Relaxed structures: amorphous SiO2/HfO2 with an oxide layer of 50% Th and 50% Ti

Each slab has the added oxide between SiO2 below and HfO2 above. Learned potentials melted, quenched and relaxed it. DFT then relaxed only its middle, for up to 12 steps.

A slab (Hf24O112Si24Th4Ti4), relaxed in r2SCAN:
168
Lattice="10.5 0 0 0 10.5 0 0 0 30" pbc="T T F"
O 3.967 4.629 5.427
O 3.258 1.998 5.662
O 1.226 3.705 5.718
O 4.621 7.228 5.76
Si 2.859 3.557 6.022
O 6.643 5.344 6.09
Si 5.016 5.669 6.174
O 6.356 9.007 6.424
O 9.648 1.973 6.49
O 9.304 4.615 6.47
O 8.404 7.239 6.528
O 3.869 9.921 6.479
Si 10.417 3.417 6.701
Si 4.815 8.59 6.694
O 8.76 9.915 6.651
Si 3.644 0.997 6.909
Si 8.084 5.656 6.855
Si 7.81 8.662 7.056
Si 8.967 0.831 7.439
O 5.014 1.647 7.498
O 2.965 3.715 7.633
O 4.716 5.544 7.752
O 7.546 1.38 7.997
O 2.458 1.23 8.051
O 0.539 3.223 8.219
O 4.599 8.04 8.223
O 2.336 6.853 8.407
O 8.011 5.58 8.483
Si 6.07 1.26 8.645
Si 2.073 2.758 8.586
Si 3.93 6.607 8.649
O 9.85 0.458 8.734
O 7.625 8.585 8.69
O 5.637 10.237 9.013
O 10.43 6.488 9.207
O 0.984 8.976 9.299
Si 1.221 7.375 9.524
Si 9.077 5.791 9.759
Si 6.642 9.252 9.819
O 6.048 2.301 9.87
Si 0.097 10.158 9.897
O 2.507 2.836 10.119
O 4.146 6.302 10.214
O 5.822 8.214 10.691
O 8.023 6.457 10.807
O 0.695 0.823 10.915
O 9.895 4.819 10.869
O 7.347 10.251 10.863
O 1.372 7.016 11.118
O 9.79 9.449 11.166
Si 6.05 2.87 11.378
Si 4.896 7.125 11.385
Si 3.012 3.245 11.593
O 4.594 3.518 11.623
O 7.162 4.036 11.611
O 2.182 4.578 11.96
Ti 0.694 5.528 11.986
Si 7.312 5.606 12.002
Si 10.204 0.244 12.105
O 5.82 6.153 12.263
Si 7.389 0.402 12.351
O 8.874 1.095 12.442
O 6.332 1.645 12.404
O 3.89 7.829 12.411
O 2.72 2.207 12.806
O 8.108 5.969 13.352
O 7.176 9.82 13.52
O 0.462 10.436 13.47
O 0.2 5.428 13.802
Si 3.648 7.889 14.005
O 2.035 7.907 14.181
Si 2.558 2.5 14.395
O 4.277 9.251 14.639
O 0.971 2.167 14.777
O 2.632 4.081 14.798
Ti 9.189 6.208 14.805
Si 0.358 0.635 14.935
O 4.39 6.719 14.854
Th 6.527 8.516 15.239
O 3.511 1.643 15.332
O 9.945 7.792 15.378
O 9.37 0.777 15.47
Ti 0.843 4.485 15.672
Ti 1.211 8.13 15.735
O 1.321 10.158 15.819
O 7.652 6.528 15.937
O 9.484 4.827 16.034
O 5.996 0.318 16.121
O 1.517 6.109 16.138
Th 3.722 5.332 16.639
Th 3.733 10.415 16.649
Hf 7.795 0.822 16.658
O 5.747 4.513 16.666
O 8.054 9.289 16.928
O 5.236 8.329 17.029
O 8.181 2.849 17.088
O 1.43 3.649 17.124
Hf 7.542 4.855 17.165
O 2.405 8.36 17.153
O 3.15 1.338 18.582
O 3.519 4.153 18.648
O 6.99 6.543 18.611
O 7.85 0.92 18.674
O 0.246 1.564 18.822
O 3.674 6.684 18.804
Th 8.917 8.239 18.764
O 0.36 9.399 18.768
O 0.388 6.858 18.858
Hf 5.362 7.907 18.934
Hf 9.034 2.647 18.98
Hf 1.867 3 19.049
O 7.835 4.266 19.185
Hf 1.997 8.188 19.189
O 3.958 9.36 19.191
O 10.451 4.045 19.348
O 6.788 9.097 19.633
Hf 0.28 0.234 20.369
Hf 3.575 0.479 20.362
Hf 3.753 5.311 20.39
Hf 0.352 5.639 20.448
Hf 7.31 0.292 20.495
Hf 6.989 5.522 20.488
O 9.074 9.629 20.607
O 2.007 4.34 20.667
O 5.451 4.333 20.663
O 1.973 9.634 20.673
O 5.465 1.146 20.807
O 8.939 6.56 20.798
O 5.427 6.916 20.845
O 1.943 1.692 20.875
O 8.899 1.759 20.874
O 2.016 6.899 20.878
O 0.209 0.453 22.553
O 3.714 0.453 22.558
O 7.211 0.455 22.556
O 0.212 5.702 22.553
O 3.713 5.703 22.556
O 7.207 5.704 22.558
O 0.213 2.978 22.748
O 3.715 2.98 22.749
O 0.211 8.23 22.748
O 3.714 8.23 22.749
O 7.21 8.232 22.748
O 7.208 2.981 22.75
Hf 1.964 1.865 23.036
Hf 5.461 1.863 23.04
Hf 8.96 1.865 23.038
Hf 1.962 7.116 23.035
Hf 5.462 7.113 23.039
Hf 8.961 7.116 23.037
Hf 3.713 4.45 24.14
Hf 7.211 4.449 24.142
Hf 0.213 4.45 24.137
Hf 0.213 9.703 24.138
Hf 3.714 9.699 24.14
Hf 7.212 9.701 24.14
O 1.958 0.496 24.51
O 5.465 0.494 24.516
O 8.964 0.494 24.513
O 1.959 5.744 24.506
O 5.462 5.743 24.514
O 8.963 5.741 24.508
O 1.965 3.302 24.563
O 5.46 3.3 24.571
O 8.961 3.3 24.564
O 1.964 8.554 24.561
O 5.463 8.551 24.567
O 8.961 8.552 24.563

A slab (Hf24O112Si24Th4Ti4), relaxed in r2SCAN:
168
Lattice="10.5 0 0 0 10.5 0 0 0 30" pbc="T T F"
O 2.502 4.258 5.345
O 5.231 5.897 5.567
O 10.445 3.09 5.764
Si 3.899 4.96 5.995
O 7.493 2.953 6.189
O 7.966 6.501 6.224
O 4.702 3.563 6.323
Si 1.437 3.488 6.358
Si 9.06 3.06 6.704
Si 6.396 6.218 6.711
O 0.376 6.528 6.737
O 2.119 2.193 7.022
O 3.147 6.063 6.968
Si 6.14 3.351 7.072
Si 9.309 6.097 7.107
O 9.16 4.525 7.349
O 6.425 4.864 7.649
O 5.918 7.503 7.567
O 9.197 1.808 7.738
O 1.319 4.409 7.718
Si 1.668 5.991 7.658
O 5.834 2.175 8.141
O 5.696 10.062 8.306
O 3.481 0.656 8.387
Si 2.323 1.757 8.575
O 9.209 6.753 8.555
Si 6.169 8.598 8.727
Si 5.029 0.92 8.806
O 7.749 8.847 8.918
O 0.892 1.212 9.097
O 1.892 6.64 9.137
Si 9.854 1.72 9.22
O 0.179 8.754 9.201
Si 9.155 8.141 9.344
O 2.913 2.608 9.883
Si 1.539 8.085 9.885
O 2.826 9.071 9.887
O 9.626 3.162 10.01
O 9.029 0.614 10.111
O 5.342 8.323 10.1
O 4.889 0.467 10.395
Si 4.245 9.429 10.658
O 9.011 7.717 10.869
Si 8.747 3.608 11.322
O 8.179 5.133 11.362
O 1.189 7.78 11.415
Si 2.918 2.635 11.544
Si 8.453 0.828 11.625
O 7.733 2.329 11.569
O 3.266 4.171 11.92
O 1.384 2.275 11.988
Si 8.632 6.617 11.952
O 4.022 9.331 12.238
O 7.562 10.1 12.183
O 3.814 1.701 12.516
O 9.724 0.954 12.632
O 9.71 3.576 12.66
O 7.427 7.385 12.721
O 10.004 6.377 12.809
Si 0.981 7.121 12.86
Si 0.146 2.238 12.978
O 2.281 6.219 13.127
Si 3.254 4.949 13.335
Si 7.449 8.916 13.342
O 4.737 5.188 13.939
Th 4.258 0.087 13.988
O 0.975 8.278 13.987
O 6.08 9.21 14.197
O 2.485 4.08 14.494
O 8.504 8.888 14.545
O 0.303 2.41 14.557
O 6.979 3.127 14.796
O 1.931 0.049 14.919
Si 1.869 8.93 15.149
Th 9.08 4.293 15.184
O 7.28 5.768 15.226
O 3.447 8.481 15.176
Ti 5.904 4.573 15.307
O 10.482 5.887 15.351
O 5.295 1.074 16.097
Si 2.659 4.485 16.057
Th 7.213 8.217 16.31
O 2.353 6.063 16.39
O 4.2 4.215 16.473
Th 0.806 1.501 16.574
O 9.089 2.437 16.612
O 1.386 8.508 16.645
Hf 7.109 1.865 16.713
O 1.656 3.545 16.907
O 6.463 3.803 17.044
Hf 0.223 6.777 17.027
Hf 3.73 7.482 17.037
O 5.417 6.444 17.114
O 9.23 8.069 17.198
O 5.115 9.166 17.185
O 7.98 10.436 17.195
O 2.801 0.431 17.543
O 9.108 5.225 17.45
Ti 4.684 0.318 17.773
Hf 5.202 4.656 18.4
O 0.268 0.545 18.596
O 6.234 1.498 18.569
O 3.409 5.79 18.771
O 3.292 8.28 18.822
O 7.316 8.359 18.848
Hf 8.959 9.584 18.826
O 0.665 5.908 18.852
O 0.194 3.391 19.11
O 3.618 3.383 19.081
Ti 9.109 4.543 19.112
O 0.306 8.594 19.124
Hf 2.002 9.847 19.247
O 7.347 3.906 19.273
Ti 1.995 4.586 19.494
O 4.11 0.28 19.637
O 5.627 5.95 19.987
O 8.694 0.757 20.069
O 8.917 5.996 20.245
Hf 7.204 2.211 20.346
Hf 0.045 1.84 20.4
Hf 3.75 7.099 20.443
Hf 3.581 1.972 20.53
Hf 0.236 7.152 20.513
Hf 7.115 7.278 20.477
O 1.792 0.743 20.655
O 1.892 3.215 20.937
O 2.031 5.812 20.868
O 8.963 8.439 20.922
O 5.399 2.847 20.993
O 8.98 3.137 20.987
O 5.39 8.283 21.004
O 2.013 8.415 20.965
O 0.178 1.961 22.605
O 3.675 1.961 22.605
O 7.178 1.963 22.604
O 0.179 7.211 22.607
O 3.677 7.211 22.608
O 7.18 7.212 22.607
O 0.184 4.488 22.802
O 3.682 4.487 22.801
O 7.183 4.489 22.799
O 0.182 9.737 22.801
O 3.681 9.737 22.801
O 7.182 9.738 22.798
Hf 1.932 3.373 23.091
Hf 5.432 3.374 23.089
Hf 8.932 3.375 23.089
Hf 1.931 8.623 23.093
Hf 5.431 8.625 23.09
Hf 8.931 8.624 23.091
Hf 0.182 0.71 24.189
Hf 3.682 0.71 24.189
Hf 7.183 0.71 24.188
Hf 0.184 5.959 24.192
Hf 3.684 5.957 24.192
Hf 7.184 5.959 24.191
O 1.928 2.002 24.564
O 5.429 2.004 24.56
O 8.929 2.004 24.561
O 1.935 4.811 24.616
O 5.435 4.812 24.615
O 8.933 4.812 24.615
O 1.929 7.252 24.567
O 5.43 7.253 24.563
O 8.932 7.254 24.564
O 1.933 10.061 24.615
O 5.434 10.062 24.614
O 8.932 10.062 24.615

A slab (Hf24O112Si24Th4Ti4), relaxed in r2SCAN:
168
Lattice="10.5 0 0 0 10.5 0 0 0 29" pbc="T T F"
O 4.016 4.548 5.104
O 1.372 5.433 5.223
O 9.2 5.596 5.176
O 5.059 8.904 5.185
O 6.581 5.103 5.31
O 3.246 7.139 5.284
O 7.426 7.683 5.349
O 7.062 10.428 5.422
O 5.934 2.507 5.468
O 8.515 2.015 5.571
O 2.529 9.743 5.562
O 0.161 3.307 5.744
Si 2.9 5.617 5.691
Si 5.436 4.038 5.776
Si 7.759 6.128 5.758
O 0.315 0.647 5.874
Si 0.003 4.905 5.897
Si 3.629 8.592 5.856
Si 6.535 8.962 5.851
Si 7.073 1.446 6.002
Si 9.963 1.967 6.274
Si 1.467 10.311 6.647
O 2.956 5.472 7.317
O 5.168 4.098 7.391
O 7.894 6.068 7.37
O 0.84 8.974 7.366
O 10.377 5.223 7.496
O 3.792 8.636 7.492
O 6.391 8.9 7.49
O 7.075 1.338 7.62
O 2.117 0.875 7.721
O 9.82 1.981 7.894
O 5.305 6.587 7.85
Si 4.356 5.309 8.115
O 4.625 1.343 8.2
Si 5.158 8.145 8.233
Si 9.157 5.873 8.349
Si 10.414 8.774 8.726
O 9.636 7.356 8.819
Si 3.176 1.223 8.884
Si 6.092 1.632 8.852
O 9.405 10.073 8.875
Si 9.777 1.133 9.274
O 6.519 3.08 9.493
O 8.64 4.794 9.561
O 3.992 5.386 9.647
O 3.063 2.602 9.767
O 5.259 8.406 9.793
O 3.049 10.491 9.931
O 0.945 8.824 9.979
O 6.174 0.59 10.111
O 0.632 0.937 10.169
O 8.818 2.078 10.175
Si 7.93 3.454 10.262
Si 1.594 10.178 10.595
Si 3.784 5.606 11.221
Si 3.442 2.802 11.348
Si 5.524 8.196 11.36
Si 5.598 0.62 11.615
O 2.223 5.624 11.637
O 4.638 6.884 11.746
O 4.395 1.621 11.842
O 4.285 4.144 11.764
O 7.545 3.535 11.871
O 6.989 8.322 11.987
O 5.011 9.649 12.096
O 2.08 2.806 12.209
O 1.824 9.951 12.153
O 6.808 1.047 12.643
Ti 1.74 4.412 12.988
Si 7.232 2.592 13.196
Ti 1.426 8.65 13.394
O 0.003 4.236 13.457
O 10.175 8.277 13.485
Ti 6.514 9.236 13.68
O 2.278 7.152 13.797
O 8.62 2.385 14.068
O 6.116 3.041 14.275
O 5.896 7.737 14.263
O 2.753 4.402 14.482
Si 9.819 3.364 14.665
O 7.997 9.523 14.695
O 1.474 9.462 15.034
O 5.553 10.357 15.002
O 0.46 2.437 15.348
Hf 9.669 8.593 15.331
O 9.152 4.512 15.608
O 3.275 1.278 15.701
Th 4.486 3.346 15.909
O 4.712 5.631 15.888
Th 2.486 6.358 15.876
Hf 1.289 0.736 16.009
O 0.105 6.855 16.02
O 9.931 10.445 16.056
O 7.969 7.212 16.183
Hf 5.73 7.307 16.199
O 3.915 8.242 16.311
Th 7.663 0.585 16.523
Hf 4.37 10.242 16.582
Ti 9.2 5.93 16.758
O 2.73 4.102 17.218
O 8.768 2.273 17.267
O 6.162 9.148 17.323
O 5.506 1.306 17.456
O 2.199 10.483 17.705
O 8.673 9.612 17.983
O 2.041 6.615 18.063
O 6.007 6.622 18.111
O 5.587 3.835 18.15
O 9.282 4.691 18.249
O 9.266 7.154 18.405
Hf 7.451 8.013 18.645
Hf 9.082 2.794 19.108
Th 2.308 4.545 19.311
O 0.098 1.309 19.407
Hf 5.628 2.249 19.366
O 7.712 1.276 19.486
O 3.734 1.501 19.569
Hf 2.184 0.338 19.708
Hf 5.746 5.369 19.697
Hf 2.263 7.644 19.742
Hf 9.247 10.284 19.762
Hf 9.432 5.821 19.929
O 3.818 6.321 19.92
O 3.43 9.246 20.022
O 7.458 6.459 20.124
O 7.324 3.737 20.154
O 0.181 3.885 20.177
O 0.609 9.236 20.159
O 4.312 3.805 20.268
O 0.758 6.456 20.282
O 7.642 9.101 20.287
O 2.218 5.144 21.875
O 5.72 5.146 21.874
O 9.218 5.144 21.873
O 2.217 10.397 21.886
O 5.72 10.396 21.884
O 9.216 10.396 21.889
O 2.218 2.616 22.073
O 5.716 2.617 22.074
O 9.217 2.617 22.075
O 2.218 7.87 22.078
O 5.717 7.869 22.078
O 9.218 7.869 22.079
Hf 0.468 3.731 22.355
Hf 3.967 3.73 22.358
Hf 7.466 3.731 22.356
Hf 0.468 8.984 22.371
Hf 3.968 8.982 22.368
Hf 7.468 8.983 22.369
Hf 2.217 1.147 23.468
Hf 5.717 1.145 23.467
Hf 9.216 1.149 23.47
Hf 2.217 6.392 23.46
Hf 5.717 6.392 23.46
Hf 9.217 6.391 23.461
O 0.467 5.096 23.831
O 3.969 5.096 23.831
O 7.47 5.097 23.831
O 3.972 10.348 23.842
O 7.465 10.35 23.845
O 0.469 10.351 23.846
O 0.468 2.292 23.885
O 3.966 2.29 23.889
O 7.465 2.292 23.886
O 0.468 7.536 23.89
O 3.966 7.536 23.89
O 7.465 7.537 23.889

A slab (Hf24O112Si24Th4Ti4), relaxed in r2SCAN:
168
Lattice="10.5 0 0 0 10.5 0 0 0 30" pbc="T T F"
O 6.726 3.791 5.489
O 4.233 2.712 5.559
O 1.91 1.123 5.948
O 9.252 4.657 5.985
Si 5.255 3.833 6.174
O 4.84 5.424 6.153
O 0.233 6.815 6.302
O 0.331 9.541 6.324
Si 3.357 1.663 6.475
Si 7.985 3.82 6.517
O 4.16 0.255 6.703
O 8.288 2.269 6.835
O 8.543 8.26 6.777
Si 10.364 5.351 6.94
Si 10.164 8.204 6.937
Si 1.011 0.326 7.05
O 1.026 4.237 7.083
O 6.202 9.382 7.176
O 4.175 7.852 7.309
Si 4.406 6.244 7.518
Si 4.647 9.438 7.556
O 10.489 1.35 7.755
O 2.946 2.609 7.756
O 5.408 3.419 7.77
Si 7.622 9.087 7.83
O 7.623 4.59 7.907
O 3.037 5.492 7.909
Si 8.918 1.454 8.073
Si 2.288 4.052 8.084
O 8.337 10.475 8.167
O 1.908 10.267 8.274
O 9.9 5.67 8.472
O 10.433 8.205 8.551
O 5.475 5.844 8.727
Si 6.268 4.406 8.76
O 4.267 9.809 9.097
O 7.386 8.302 9.215
O 8.599 2.178 9.471
Si 10.288 6.881 9.478
O 1.839 3.867 9.615
Si 2.691 9.742 9.598
O 2.162 8.233 9.851
O 6.652 3.834 10.199
O 0.894 6.345 10.526
Si 7.45 2.461 10.594
O 9.047 6.93 10.583
Si 7.789 7.958 10.737
O 2.669 0.167 10.908
O 6.412 1.289 10.859
O 3.287 5.623 10.919
Si 2.668 4.126 10.999
Si 2.525 7.108 11.042
O 3.771 2.989 11.248
O 4.012 7.961 11.236
O 6.596 7.145 11.441
O 8.199 9.195 11.738
Th 4.43 1.024 11.925
O 8.211 2.863 12.037
O 1.494 4.074 12.138
Th 10.127 5.039 12.185
Si 5.277 7.803 12.156
O 5.753 9.414 12.487
O 1.947 7.279 12.574
Si 7.322 9.633 13.071
O 5.909 2.789 13.449
O 7.592 0.696 13.48
Si 7.462 2.339 13.453
O 4.97 6.96 13.495
O 9.404 6.328 13.562
O 2.915 3.116 14.146
O 4.513 0.924 14.27
O 7.459 8.62 14.311
Hf 2.546 7.266 14.448
O 3.644 9.003 14.384
O 0.121 3.431 14.52
O 8.166 3.131 14.659
O 1.692 5.47 14.69
Si 1.671 3.902 14.843
Ti 4.569 2.823 14.886
Hf 5.656 7.564 15.304
O 1.021 8.152 15.331
Th 9.104 7.125 15.627
Ti 4.045 10.203 15.615
Si 9.406 3.383 15.705
O 7.058 6.41 15.773
O 1.375 0.83 15.863
O 4.858 4.087 16.003
O 3.933 6.768 16.009
O 1.858 3.477 16.424
O 9.436 4.857 16.445
O 5.409 9.277 16.407
Ti 1.005 9.628 16.531
O 3.79 1.625 16.602
O 9.436 2.149 16.733
O 9.635 9.032 16.717
Si 2.165 1.922 16.774
O 2.897 9.473 16.964
Th 4.237 5.418 17.934
O 5.663 7.173 18.244
O 8.319 7.086 18.311
O 0.733 9.977 18.32
O 2.026 1.859 18.381
O 7.936 3.622 18.366
O 0.267 6.91 18.413
Hf 4.486 8.884 18.449
O 5.657 0.206 18.538
Ti 9.113 2.122 18.643
O 5.071 3.383 18.642
O 8.651 0.206 18.693
O 10.427 3.508 18.686
Hf 9.332 5.255 18.721
Hf 9.507 8.789 18.78
Hf 4.187 1.584 19.045
O 3.137 7.434 18.971
O 2.483 4.964 19.335
O 3.331 10.189 19.502
Hf 1.518 6.838 19.932
Hf 6.83 7.076 19.945
Hf 7.026 0.119 20.029
Hf 1.522 0.219 20.042
Hf 1.433 3.395 20.031
Hf 6.645 3.635 19.987
O 7.937 1.986 20.186
O 7.968 5.328 20.197
O 8.038 8.783 20.224
O 0.124 1.7 20.399
O 5.442 5.397 20.351
O 0.446 8.75 20.426
O 5.486 8.75 20.359
O 5.514 1.768 20.548
O 0.195 5.27 20.473
O 2.808 1.956 20.565
O 1.367 0.04 22.114
O 6.617 0.045 22.112
O 1.371 3.549 22.116
O 6.621 3.552 22.116
O 1.369 7.04 22.118
O 6.62 7.042 22.118
O 4.089 0.038 22.31
O 9.34 0.044 22.304
O 4.093 3.542 22.316
O 9.342 3.543 22.31
O 4.091 7.04 22.317
O 9.341 7.042 22.314
Hf 5.202 1.79 22.598
Hf 10.455 1.793 22.596
Hf 5.208 5.292 22.604
Hf 10.457 5.293 22.6
Hf 5.203 8.79 22.6
Hf 10.454 8.792 22.597
Hf 2.616 0.036 23.701
Hf 7.868 0.042 23.696
Hf 2.619 3.539 23.703
Hf 7.869 3.542 23.7
Hf 2.617 7.037 23.705
Hf 7.869 7.042 23.703
O 1.321 1.794 24.07
O 3.761 1.784 24.123
O 6.572 1.796 24.069
O 9.013 1.79 24.121
O 1.324 5.292 24.078
O 3.767 5.288 24.13
O 6.575 5.295 24.079
O 9.017 5.291 24.124
O 1.32 8.789 24.073
O 3.762 8.79 24.128
O 6.573 8.797 24.071
O 9.013 8.796 24.122

A slab (Hf24O112Si24Th4Ti4), relaxed in r2SCAN:
168
Lattice="10.5 0 0 0 10.5 0 0 0 30" pbc="T T F"
O 2.177 1.953 5.286
O 4.917 3.121 5.548
O 10.025 1.533 5.704
O 7.594 2.522 5.8
O 1.139 9.95 5.806
O 7.888 10.375 5.933
Si 1.027 1.058 6.064
Si 3.613 2.255 6.059
O 4.228 0.771 6.233
Si 8.544 1.323 6.349
O 7.317 7.693 6.33
Si 6.32 3.353 6.385
O 6.665 4.953 6.392
O 0.892 7.412 6.545
O 9.104 5.886 6.666
O 3.289 8.769 6.684
O 0.946 4.78 6.887
Si 1.653 8.799 6.853
Si 7.343 9.203 6.933
Si 7.544 6.204 6.973
Si 0.102 6.146 7.194
Si 4.272 9.977 7.203
O 5.803 9.532 7.325
O 3.107 3.1 7.359
O 1.308 1.248 7.67
O 6.145 2.661 7.864
Si 2.081 4.221 7.894
O 8.712 1.345 7.993
O 3.034 5.487 8.25
O 8.376 9.32 8.213
O 1.35 9.315 8.395
O 3.615 0.023 8.588
O 7.179 6.339 8.552
Si 2.012 0.276 8.781
O 10.498 6.438 8.774
Si 8.544 0.18 9.117
O 1.51 3.509 9.228
Si 5.741 3.212 9.36
O 4.807 7.15 9.375
O 4.941 4.552 9.54
Si 3.625 6.069 9.701
Si 6.339 6.898 9.799
O 4.716 2.028 9.904
O 7.15 0.304 9.975
O 2.252 7.07 9.981
O 9.729 0.347 10.205
Si 3.978 0.698 10.195
O 7.138 3.153 10.213
Si 0.745 6.581 10.23
O 2.331 0.75 10.306
O 6.825 8.334 10.362
Si 1.265 3.64 10.825
O 4.787 10.052 10.904
O 0.736 5.15 11.008
O 6.687 5.92 11.032
Si 6.418 9.751 10.984
O 0.048 2.668 11.204
O 10.32 7.511 11.213
O 3.752 5.715 11.32
Si 9.822 1.292 11.567
O 2.568 3.284 11.732
Si 7.265 2.926 11.825
O 8.333 1.721 12.089
O 5.723 2.894 12.325
Hf 4.173 4.224 12.416
Si 7.193 5.717 12.518
O 6.74 9.866 12.532
O 0.247 0.487 12.6
O 7.935 4.241 12.602
Si 9.895 7.326 12.775
O 8.382 6.692 12.991
O 5.887 5.709 13.481
O 9.729 8.792 13.482
O 0.367 6.279 13.552
O 1.763 8.846 13.711
Si 0.492 9.827 13.701
O 3.406 4.704 14.246
Ti 6.623 9.934 14.384
O 9.698 2.679 15.04
Th 9.423 4.753 14.952
O 7.422 0.873 15.09
O 5.795 3.507 15.105
O 7.125 8.386 15.09
O 0.528 0.083 15.162
O 5.048 10.161 15.306
Th 1.718 7.223 15.354
Hf 5.526 5.388 15.491
O 2.804 1.997 15.611
Ti 2.71 3.824 15.676
O 9.941 6.96 15.819
O 4.208 7.057 15.807
O 1.261 4.857 15.991
O 7.385 5.673 16.178
Ti 2.057 0.382 16.32
O 2.531 9.091 16.378
Th 5.503 1.866 16.556
Hf 8.297 7.809 16.624
Th 9.088 1.239 16.664
O 4.057 4.284 16.836
Hf 4.614 8.75 16.826
O 9.528 4.324 17.142
O 9.077 9.479 17.173
O 3.788 0.363 17.534
O 7.311 2.972 17.495
O 6.84 0.431 17.643
O 0.88 0.872 17.574
O 6.357 7.955 17.706
O 1.509 6.917 17.94
Hf 7.817 4.683 18.342
Hf 0.412 5.184 18.333
O 8.986 6.593 18.266
O 5.736 5.392 18.572
O 3.995 8.025 18.638
O 2.055 4.206 18.697
O 4.813 2.441 18.991
Hf 3.999 4.309 18.959
O 9.165 0.989 19.253
Ti 3.805 0.638 19.433
Hf 7.276 0.085 19.505
Hf 0.646 0.338 19.548
Hf 5.729 7.266 19.532
O 9.294 4.047 19.562
Hf 2.177 7.708 19.666
O 2.476 9.75 19.698
O 2.156 1.75 19.757
O 0.21 8.846 19.848
O 5.297 10.197 19.768
Hf 9.18 7.574 19.992
O 7.524 8.695 19.987
O 7.45 6.143 20.211
O 0.427 6.224 20.19
O 3.789 6.157 20.169
O 3.897 3.754 21.039
O 7.278 3.678 21.08
O 7.237 1.19 21.274
Hf 9.139 2.842 21.34
O 0.448 3.659 21.305
O 0.283 1.163 21.362
O 3.985 1.266 21.404
Hf 2.135 2.678 21.591
Hf 5.616 2.699 21.653
O 2.112 7.136 21.962
O 5.614 7.136 21.957
O 9.126 7.132 21.961
Hf 0.384 5.599 22.161
Hf 3.883 5.602 22.159
Hf 7.388 5.6 22.159
O 2.117 9.707 22.639
O 5.622 9.708 22.627
O 9.117 9.703 22.642
O 2.132 4.613 22.658
O 5.634 4.616 22.656
O 9.132 4.609 22.666
Hf 0.362 0.305 23.186
Hf 3.864 0.308 23.176
Hf 7.365 0.307 23.188
O 2.122 1.643 23.341
O 5.621 1.643 23.343
O 9.123 1.639 23.359
Hf 2.119 8.039 23.768
Hf 5.62 8.044 23.762
Hf 9.123 8.035 23.769
O 0.374 6.784 23.906
O 3.873 6.788 23.9
O 7.373 6.79 23.897
O 0.369 9.225 24.488
O 3.875 9.23 24.479
O 7.363 9.228 24.488
